Relaxed structures from a DFT study of a vacancy of Ge next to interstitial F in Ge (Fd-3m)

They can include metastable forms and reference structures, such as a clean host or a free molecule. Learned potentials proposed many of the starting structures, and made any amorphous part.

A periodic cell (FGe215, charge -1, net moment 2 μB), relaxed in HSE06:
216
Lattice="-16.9712 0.0001 0 -0.0001 16.9732 0 0 0 -16.9735" pbc="T T T"
Ge -16.376 11.706 -16.461
Ge -16.263 0.701 -16.271
Ge -10.61 0.697 -16.271
Ge -4.937 0.703 -16.27
Ge -13.427 3.53 -16.264
Ge -7.764 3.539 -16.271
Ge -2.11 3.544 -16.27
Ge -16.23 6.363 -16.255
Ge -10.594 6.359 -16.264
Ge -4.918 6.398 -16.28
Ge -7.771 9.198 -16.27
Ge -1.931 9.249 -16.32
Ge -10.61 12.018 -16.271
Ge -4.932 12.012 -16.272
Ge -13.465 14.816 -16.282
Ge -7.774 14.849 -16.269
Ge -2.096 14.824 -16.269
Ge -13.417 9.17 -16.242
Ge -0.649 13.31 -14.966
Ge -12.017 2.112 -14.852
Ge -6.352 2.12 -14.856
Ge -0.702 2.121 -14.856
Ge -9.179 4.946 -14.853
Ge -3.525 4.963 -14.86
Ge -6.349 7.786 -14.859
Ge -14.85 10.61 -14.874
Ge -9.189 10.61 -14.855
Ge -3.462 10.585 -14.907
Ge -12.028 13.432 -14.858
Ge -6.35 13.43 -14.858
Ge -14.853 16.247 -14.861
Ge -9.191 16.262 -14.855
Ge -3.517 16.25 -14.862
Ge -14.837 4.939 -14.845
Ge -11.997 7.769 -14.842
Ge -0.679 7.763 -14.835
Ge -4.918 9.207 -13.47
Ge -2.104 12.024 -13.468
Ge -16.282 14.797 -13.498
Ge -13.44 0.696 -13.444
Ge -7.774 0.708 -13.445
Ge -2.116 0.703 -13.445
Ge -16.257 3.529 -13.434
Ge -10.602 3.533 -13.44
Ge -4.94 3.544 -13.446
Ge -13.424 6.36 -13.432
Ge -7.767 6.37 -13.442
Ge -2.108 6.359 -13.431
Ge -16.229 9.183 -13.436
Ge -10.594 9.192 -13.431
Ge -13.439 12.011 -13.448
Ge -7.773 12.023 -13.442
Ge -10.611 14.848 -13.445
Ge -4.94 14.848 -13.443
Ge -0.698 16.239 -12.054
Ge -14.847 2.112 -12.021
Ge -9.188 2.121 -12.026
Ge -3.528 2.125 -12.032
Ge -12.014 4.947 -12.019
Ge -0.698 4.944 -12.016
Ge -6.355 4.955 -12.027
Ge -14.837 7.772 -12.011
Ge -9.179 7.78 -12.019
Ge -3.525 7.787 -12.035
Ge -12.023 10.605 -12.03
Ge -6.347 10.608 -12.039
Ge -0.697 10.602 -12.044
Ge -14.856 13.431 -12.044
Ge -9.194 13.436 -12.03
Ge -3.518 13.43 -12.039
Ge -12.023 16.262 -12.027
Ge -6.359 16.266 -12.034
Ge -16.266 0.691 -10.619
Ge -10.608 0.707 -10.614
Ge -4.948 0.714 -10.62
Ge -13.434 3.534 -10.606
Ge -7.775 3.541 -10.613
Ge -2.116 3.535 -10.607
Ge -16.257 6.361 -10.602
Ge -10.602 6.368 -10.606
Ge -4.941 6.373 -10.616
Ge -13.427 9.192 -10.602
Ge -7.764 9.198 -10.611
Ge -2.11 9.198 -10.616
Ge -16.264 12.018 -10.619
Ge -10.615 12.022 -10.62
Ge -4.94 12.024 -10.621
Ge -13.446 14.846 -10.62
Ge -7.779 14.855 -10.62
Ge -2.116 14.85 -10.619
Ge -12.02 2.121 -9.193
Ge -6.36 2.127 -9.2
Ge -0.7 2.125 -9.197
Ge -14.847 4.949 -9.184
Ge -9.188 4.954 -9.193
Ge -3.528 4.959 -9.197
Ge -12.017 7.78 -9.184
Ge -6.352 7.784 -9.193
Ge -0.702 7.783 -9.193
Ge -14.85 10.609 -9.195
Ge -9.206 10.607 -9.21
Ge -3.529 10.609 -9.201
Ge -12.03 13.435 -9.202
Ge -6.362 13.439 -9.211
Ge -0.702 13.436 -9.201
Ge -14.852 16.259 -9.194
Ge -9.194 16.267 -9.2
Ge -3.531 16.273 -9.21
Ge -13.441 0.709 -7.781
Ge -7.781 0.715 -7.787
Ge -2.123 0.719 -7.791
Ge -16.266 3.546 -7.763
Ge -10.608 3.542 -7.78
Ge -4.948 3.548 -7.786
Ge -13.44 6.372 -7.769
Ge -7.774 6.373 -7.78
Ge -2.116 6.372 -7.775
Ge -16.263 9.198 -7.773
Ge -10.61 9.199 -7.769
Ge -4.938 9.198 -7.776
Ge -13.438 12.023 -7.777
Ge -7.801 12.032 -7.812
Ge -2.118 12.025 -7.784
Ge -16.263 14.844 -7.774
Ge -10.618 14.856 -7.789
Ge -4.954 14.864 -7.798
Ge -14.852 2.122 -6.358
Ge -9.193 2.128 -6.366
Ge -3.531 2.137 -6.372
Ge -12.023 4.954 -6.361
Ge -6.359 4.961 -6.365
Ge -9.191 7.783 -6.361
Ge -6.403 10.609 -6.409
Ge -0.708 10.616 -6.359
Ge -14.853 13.426 -6.35
Ge -9.203 13.441 -6.378
Ge -3.543 13.449 -6.387
Ge -12.029 16.268 -6.367
Ge -6.366 16.275 -6.374
Ge -0.707 16.283 -6.382
Ge -0.698 4.982 -6.338
Ge -14.853 7.788 -6.346
Ge -3.518 7.79 -6.35
Ge -12.036 10.607 -6.349
Ge -10.617 0.717 -4.955
Ge -4.953 0.726 -4.963
Ge -7.779 3.547 -4.954
Ge -10.608 12.025 -4.954
Ge -5.017 12.048 -5.021
Ge -7.797 14.867 -4.966
Ge -2.131 14.879 -4.978
Ge -16.263 0.702 -4.943
Ge -13.446 3.547 -4.945
Ge -2.115 3.547 -4.949
Ge -16.282 6.426 -4.897
Ge -10.611 6.373 -4.947
Ge -4.94 6.371 -4.947
Ge -13.464 9.209 -4.916
Ge -7.774 9.196 -4.948
Ge -2.097 9.197 -4.924
Ge -16.249 11.996 -4.925
Ge -13.434 14.848 -4.947
Ge -3.633 10.612 -3.64
Ge -6.389 13.454 -3.553
Ge -0.691 13.481 -3.58
Ge -12.03 2.129 -3.534
Ge -6.362 2.138 -3.538
Ge -0.702 2.128 -3.535
Ge -14.856 4.971 -3.53
Ge -9.194 4.958 -3.535
Ge -3.518 4.967 -3.529
Ge -12.028 7.786 -3.531
Ge -6.35 7.786 -3.529
Ge -9.195 10.609 -3.538
Ge -12.018 13.434 -3.533
Ge -14.853 16.251 -3.525
Ge -9.203 16.28 -3.54
Ge -3.542 16.288 -3.548
Ge -0.651 7.894 -3.41
Ge -14.902 10.567 -3.441
Ge -2.397 12.249 -2.35
Ge -13.438 0.704 -2.121
Ge -7.8 0.739 -2.13
Ge -2.118 0.711 -2.124
Ge -16.263 3.547 -2.116
Ge -10.615 3.547 -2.121
Ge -4.939 3.548 -2.123
Ge -13.438 6.375 -2.11
Ge -7.773 6.37 -2.123
Ge -2.104 6.396 -2.123
Ge -10.609 9.199 -2.117
Ge -4.932 9.2 -2.111
Ge -13.441 12.028 -2.126
Ge -7.782 12.028 -2.127
Ge -16.249 14.826 -2.094
Ge -10.608 14.855 -2.124
Ge -5.016 14.92 -2.146
Ge -16.372 9.385 -1.809
F -1.562 11.129 -1.242
Ge -14.85 2.123 -0.708
Ge -9.205 2.137 -0.706
Ge -3.529 2.128 -0.708
Ge -12.023 4.957 -0.704
Ge -6.346 4.967 -0.707
Ge -0.697 4.972 -0.701
Ge -14.848 7.801 -0.707
Ge -9.189 7.783 -0.709
Ge -3.462 7.836 -0.684
Ge -12.033 10.604 -0.703
Ge -6.362 10.616 -0.715
Ge -14.903 13.341 -0.665
Ge -9.195 13.439 -0.708
Ge -3.631 13.538 -0.71
Ge -12.037 16.25 -0.706
Ge -6.402 16.308 -0.708
Ge -0.708 16.259 -0.715
